Relaxed structures: P63/mmc InSe(0001) on P-31m InSiTe3(0001)

3 cells of InSe(0001) on 1 of InSiTe3(0001), with [01-10] along [11-20]; the film is strained by +1.5% and +1.5% in the plane and −0.9% along its normal. The learned potential PET-MAD placed the film on the substrate, for up to three pairs of terminations. DFT then relaxed up to 6 Å on each side of the interface, with the rest of the substrate held and the rest of the film rigid, and the same atoms of each slab alone.

The interface (26 In, 18 Se, 8 Si and 24 Te atoms), relaxed in r2SCAN+rVV10:
76
Lattice="7.0799 0 0 -3.54 6.1314 0 0 0 64" pbc="T T F"
Te 1.199 2.07 6.782
Te 4.736 4.049 6.78
Te 1.137 6.126 6.782
Si 3.537 6.126 7.521
In 3.541 2.046 8.671
In 0.002 4.087 8.671
Si 0 0 9.82
Te 2.398 0 10.56
Te -1.199 2.077 10.56
Te 2.341 4.055 10.56
Te 4.682 0 13.971
Te 1.199 2.077 13.971
Te -2.341 4.055 13.971
Si 0 0 14.713
In 3.54 2.044 15.869
In 0 4.088 15.869
Si 0 0 17.024
Te 2.398 0 17.766
Te -1.199 2.077 17.766
Te 2.341 4.055 17.766
Te 4.682 0 21.177
Te 1.199 2.077 21.177
Te -2.341 4.055 21.177
Si 0 0 21.919
In 3.54 2.044 23.075
In 0 4.088 23.075
Si 0 0 24.23
Te 2.398 0 24.973
Te -1.199 2.077 24.973
Te 2.341 4.055 24.973
Te 1.201 2.063 28.336
Te -2.33 4.044 28.329
Te 1.149 6.121 28.335
Si 3.547 6.116 29.072
In 3.548 2.036 30.223
In 0.006 4.076 30.223
Si 3.544 6.118 31.382
Te -1.193 2.069 32.11
Te 2.344 4.038 32.112
Te -1.131 6.121 32.105
Se 1.187 2.022 35.309
Se 4.726 4.076 35.307
Se 1.196 6.114 35.307
In 3.551 2.025 36.53
In 0.009 4.069 36.53
In -3.53 6.115 36.541
In 3.552 2.022 39.311
In 0.01 4.066 39.31
In 3.551 6.109 39.316
Se 1.191 2.022 40.534
Se 4.731 4.065 40.534
Se 1.191 6.109 40.534
Se 3.552 2.024 43.649
Se 0.012 4.068 43.649
Se -3.528 6.112 43.649
In 1.191 2.024 44.883
In -2.349 4.068 44.883
In 1.191 6.112 44.883
In 1.188 2.028 47.679
In -2.352 4.072 47.679
In 1.188 6.116 47.679
Se 3.548 2.028 48.913
Se 0.009 4.072 48.913
Se -3.531 6.116 48.913
Se 1.193 2.025 52.032
Se -2.347 4.069 52.032
Se 1.193 6.112 52.032
In 3.553 2.025 53.265
In 0.013 4.069 53.265
In -3.527 6.113 53.265
In 3.56 2.019 56.064
In 0.02 4.063 56.064
In -3.519 6.107 56.064
Se 1.201 2.018 57.299
Se -2.339 4.061 57.299
Se 1.201 6.105 57.299

The strained slab of P63/mmc InSe(0001) alone (18 In and 18 Se atoms), relaxed in r2SCAN+rVV10:
36
Lattice="7.0799 0 0 -3.54 6.1314 0 0 0 35.84" pbc="T T F"
Se 1.199 2.013 6.906
Se -2.341 4.056 6.906
Se 1.199 6.1 6.907
In 3.559 2.013 8.143
In 0.019 4.057 8.143
In -3.521 6.1 8.143
In 3.553 2.017 10.94
In 0.013 4.061 10.941
In 3.553 6.105 10.941
Se 1.192 2.018 12.169
Se 4.732 4.061 12.169
Se 1.192 6.105 12.169
Se 3.553 2.02 15.284
Se 0.013 4.064 15.284
Se -3.527 6.108 15.284
In 1.193 2.02 16.518
In 4.733 4.064 16.518
In 1.193 6.108 16.518
In 1.19 2.024 19.314
In 4.73 4.068 19.314
In 1.19 6.112 19.314
Se 3.55 2.024 20.548
Se 0.01 4.068 20.548
Se 3.55 6.111 20.548
Se 1.194 2.021 23.666
Se -2.346 4.064 23.666
Se 1.194 6.108 23.666
In 3.554 2.021 24.9
In 0.014 4.065 24.9
In -3.526 6.108 24.9
In 3.562 2.015 27.699
In 0.022 4.059 27.699
In -3.518 6.103 27.699
Se 1.203 2.014 28.934
Se -2.337 4.057 28.934
Se 1.203 6.101 28.934
